Relaxed surfaces of LaFeO3 (R-3c)

Miller indices refer to the conventional cell with roughly a = 5.6 Å, c = 13.7 Å. A slab's termination, or an adsorbate's site, needn't be the most stable one. Unless it was free, the lattice is the bulk crystal's, which may come from another functional.

A (10-10) slab (14 Fe, 14 La and 42 O atoms), relaxed in r2SCAN+U with the first 26 atoms held:
70
Lattice="5.596 0 0 0 13.4545 0 0 0 26.271" pbc="T T F"
Fe 2.798 2.242 11.52
O 0.391 5.606 11.52
La 2.798 5.606 11.52
Fe 2.798 8.97 11.52
La 2.798 12.333 11.52
O 5.205 12.333 11.52
O 4.392 3.364 11.989
O 1.204 10.091 11.989
O 1.594 3.364 12.666
O 4.002 10.091 12.666
La 0 1.121 13.136
O 3.189 1.121 13.136
Fe 0 4.485 13.136
La 0 7.848 13.136
O 2.407 7.848 13.136
Fe 0 11.212 13.136
O 4.002 5.606 13.605
O 1.594 12.333 13.605
O 1.204 5.606 14.282
O 4.392 12.333 14.282
Fe 2.798 0 14.751
La 2.798 3.364 14.751
O 5.205 3.364 14.751
Fe 2.798 6.727 14.751
O 0.391 10.091 14.751
La 2.798 10.091 14.751
O 3.655 3.125 7.67
O 1.941 9.853 7.67
La 2.785 1.151 8.338
La 2.812 7.878 8.338
O 0.526 1.4 8.511
Fe 2.771 4.499 8.479
O 5.07 8.127 8.511
Fe 2.825 11.226 8.479
O 1.389 5.741 8.612
O 4.208 12.468 8.612
O 4.123 5.478 9.369
O 1.473 12.206 9.37
La 5.484 3.297 9.806
Fe 0.01 6.725 9.796
La 0.112 10.024 9.806
Fe 5.586 13.453 9.796
O 2.289 3.429 9.99
O 3.308 10.156 9.99
O 4.036 1.191 10.344
O 1.56 7.919 10.345
O 1.296 0.993 11.081
O 4.3 7.72 11.081
O 1.296 1.249 15.19
O 4.3 7.977 15.19
O 4.037 1.051 15.926
O 1.56 7.778 15.927
O 3.308 5.541 16.281
O 2.288 12.268 16.281
Fe 5.586 2.244 16.475
La 0.112 5.673 16.465
Fe 0.01 8.972 16.475
La 5.484 12.4 16.465
O 1.473 3.491 16.902
O 4.123 10.219 16.902
O 4.207 3.228 17.659
O 1.388 9.956 17.659
O 0.526 0.842 17.76
Fe 2.825 4.471 17.792
O 5.07 7.57 17.76
Fe 2.771 11.198 17.792
La 2.784 1.092 17.933
La 2.812 7.819 17.933
O 1.941 5.844 18.601
O 3.655 12.572 18.601

A (11-29) slab (16 Fe, 16 La and 48 O atoms), relaxed in r2SCAN+U with the first 31 atoms held:
80
Lattice="9.6532 0 0 1.622 9.556 0 0 0 26.6634" pbc="T T F"
Fe 6.646 5.426 11.354
La 9.871 6.517 11.684
O 4.346 1.377 11.776
O 5.271 6.822 11.776
O 9.4 1.682 11.868
Fe 3.442 7.609 12.013
O 5.515 3.979 12.159
O 0.915 4.284 12.251
O 1.613 8.395 12.251
La 6.666 8.7 12.343
Fe 8.268 0.235 12.672
La 1.84 1.326 13.002
O 6.893 1.631 13.094
O 7.59 5.742 13.094
O 2.99 6.047 13.186
Fe 5.064 2.418 13.332
O 8.759 8.344 13.477
O 3.235 3.204 13.569
O 4.159 8.649 13.569
La 8.288 3.509 13.661
Fe 1.859 4.6 13.991
La 5.084 5.691 14.321
O 9.213 0.551 14.413
O 10.137 5.996 14.413
O 4.613 0.856 14.505
Fe 8.308 6.783 14.65
O 0.728 3.153 14.796
O 5.781 3.458 14.888
O 6.479 7.569 14.888
La 1.879 7.874 14.98
Fe 5.103 8.965 15.31
O 6.574 3.659 7.595
O 7.205 7.154 8.045
Fe 4.919 4.08 8.221
O 3.449 5.238 8.284
O 2.863 7.994 8.27
La 8.09 5.083 8.446
Fe 1.925 6.358 8.787
La 4.951 7.386 9.05
O 9.951 7.557 9.145
O 8.878 2.107 9.232
O 4.463 2.633 9.35
Fe 8.116 8.208 9.343
O 10.361 4.861 9.464
O 5.764 5.14 9.642
O 6.471 9.312 9.63
La 1.72 9.507 9.713
Fe 3.524 1.107 10.101
La 6.722 2.164 10.283
O 2.013 2.303 10.534
Fe 9.884 3.199 10.501
O 2.645 6.532 10.58
O 7.741 6.941 10.724
O 3.954 9.149 10.748
O 8.983 9.497 10.813
O 8.057 4.087 10.914
La 3.339 4.283 10.981
O 2.034 0.694 15.715
La 6.721 0.651 15.656
O 2.77 4.839 15.881
O 3.94 7.474 16.035
Fe 9.917 1.565 16.085
O 7.852 5.271 16.086
O 8.202 2.549 16.206
La 3.572 2.6 16.235
O 8.993 7.939 16.189
Fe 6.595 3.727 16.605
La 10.087 4.61 16.825
O 5.269 5.124 17.053
O 5.821 9.292 17.134
O 5.653 2.215 17.202
Fe 3.595 6.103 17.328
O 11.104 9.419 17.27
O 1.368 2.559 17.467
O 1.665 6.581 17.554
La 6.709 7.107 17.587
Fe 9.988 7.912 17.829
La 3.695 9.279 18.075
O 4.385 7.244 18.662
O 8.61 7.278 18.814

A (02-27) slab (14 Fe, 14 La and 42 O atoms), relaxed in r2SCAN+U with the first 27 atoms held:
70
Lattice="5.596 0 0 2.798 14.4335 0 0 0 25.9706" pbc="T T F"
Fe 2.798 1.521 10.998
O 1.594 3.116 11.164
La 2.798 10.068 11.374
O 5.205 10.068 11.374
O 4.392 2.586 11.585
Fe 5.596 4.181 11.751
O 1.204 5.775 11.917
O 3.189 12.727 12.127
La 5.596 12.727 12.127
O 4.002 5.245 12.338
Fe 2.798 6.84 12.504
O 7.191 8.435 12.67
O 2.407 0.953 12.88
La 5.596 0.953 12.88
O 4.392 7.904 13.091
Fe 5.596 9.499 13.257
O 6.8 11.094 13.423
La 2.798 3.612 13.633
O 5.987 3.612 13.633
O 4.002 10.563 13.843
Fe 2.798 12.158 14.01
O 7.191 13.753 14.176
O 2.407 6.271 14.386
La 5.596 6.271 14.386
O 4.392 13.222 14.596
Fe 2.798 0.384 14.762
O 4.002 1.979 14.929
O 0.891 3.813 7.869
Fe 5.582 5.391 8.146
O 4.021 6.425 8.178
O 8.04 14.186 8.413
La 5.806 13.976 8.67
O 1.356 6.536 8.769
Fe 2.898 7.912 8.833
O 3.19 1.889 9.062
O 4.239 9.255 9.054
La 5.606 2.109 9.18
O 7.044 9.15 9.497
Fe 5.601 10.514 9.546
O 4.51 12.196 9.634
La 2.709 4.796 9.762
O 5.087 4.666 9.902
O 7.08 11.811 10.067
Fe 2.874 13.216 10.11
O 1.269 0.388 10.482
La 5.621 7.494 10.562
O 3.19 7.327 10.663
O 6.844 14.367 10.903
La 2.855 8.795 15.069
O 6.022 8.89 15.118
O 1.231 1.47 15.387
Fe 5.63 3.01 15.466
O 4.333 4.559 15.679
La 5.508 11.57 15.924
O 2.268 11.694 15.883
O 1.525 4.191 16.067
Fe 2.753 5.77 16.416
O 4.202 7.121 16.489
La 2.769 14.147 16.592
O 6.05 14.431 16.729
O 6.786 6.851 16.947
O 4.155 9.804 16.915
Fe 5.663 8.484 16.953
La 2.94 2.5 17.154
O 5.265 2.61 17.493
O 6.831 9.855 17.62
Fe 2.781 10.91 17.592
La 5.437 5.026 17.824
O 3.657 12.494 17.925
O 3.196 4.755 18.12

A (12-35) slab (14 Fe, 14 La and 42 O atoms), relaxed in r2SCAN+U with the first 25 atoms held:
70
Lattice="5.5274 0 0 -2.6946 14.5322 0 0 0 26.1337" pbc="T T F"
La 0.104 9.677 11.288
O 2.867 9.301 11.394
Fe 0.069 1.064 11.667
O 0.104 7.36 11.94
La 2.867 6.983 12.045
O -1.046 14.512 12.257
Fe 0.138 12.903 12.424
O 1.718 14.136 12.363
O -1.442 11.67 12.485
O 1.322 11.293 12.591
La 0.104 4.29 12.802
O 2.867 3.913 12.908
Fe 2.902 10.209 13.181
O 0.104 1.972 13.454
La 2.867 1.596 13.56
O -1.046 9.125 13.771
Fe 0.138 7.515 13.938
O 1.718 8.748 13.877
O 4.086 6.282 13.999
O 1.322 5.906 14.105
La 2.936 13.435 14.317
O 0.173 13.058 14.422
Fe 2.902 4.822 14.695
O 2.936 11.117 14.968
La 0.173 10.741 15.074
O 0.841 1.416 7.812
Fe 2.864 14.295 8.005
O 1.173 13.537 8.151
O -1.454 12.932 8.255
O 0.316 5.427 8.36
La 2.666 5.862 8.539
Fe 0.082 11.915 8.751
O 3.024 3.576 8.895
La -0.007 3.231 9.01
O 1.521 10.685 9.314
O -1.214 10.484 9.434
O 1.424 7.832 9.475
Fe 2.835 9.195 9.482
La 2.604 0.522 9.619
O 3.986 7.523 9.597
O 0.11 0.14 9.955
Fe 0.073 6.525 10.041
La 2.853 12.314 10.477
O 0.117 12.773 10.485
O 1.699 5.352 10.753
Fe 2.869 3.707 10.89
O 4.433 5.018 10.864
O 1.204 2.575 10.978
O 3.95 2.067 11.108
O 4.503 3.774 15.347
Fe 0.156 2.195 15.433
O 1.784 3.281 15.396
O 4.08 0.898 15.624
O 1.29 0.532 15.671
La 2.977 8.007 15.759
O 0.121 7.692 15.884
Fe 0.211 13.834 16.324
O 2.723 5.733 16.525
La 0.36 5.48 16.69
O 1.818 12.851 16.8
Fe 2.973 11.209 16.87
O -1.128 12.552 16.926
O -1.286 9.709 17.037
O 1.562 9.82 17.005
La 3.11 2.52 17.183
O 0.016 2.34 17.542
Fe 0.181 8.642 17.592
La 0.325 0.024 17.819
O 2.709 0.451 18.024
O 0.219 7.013 18.378
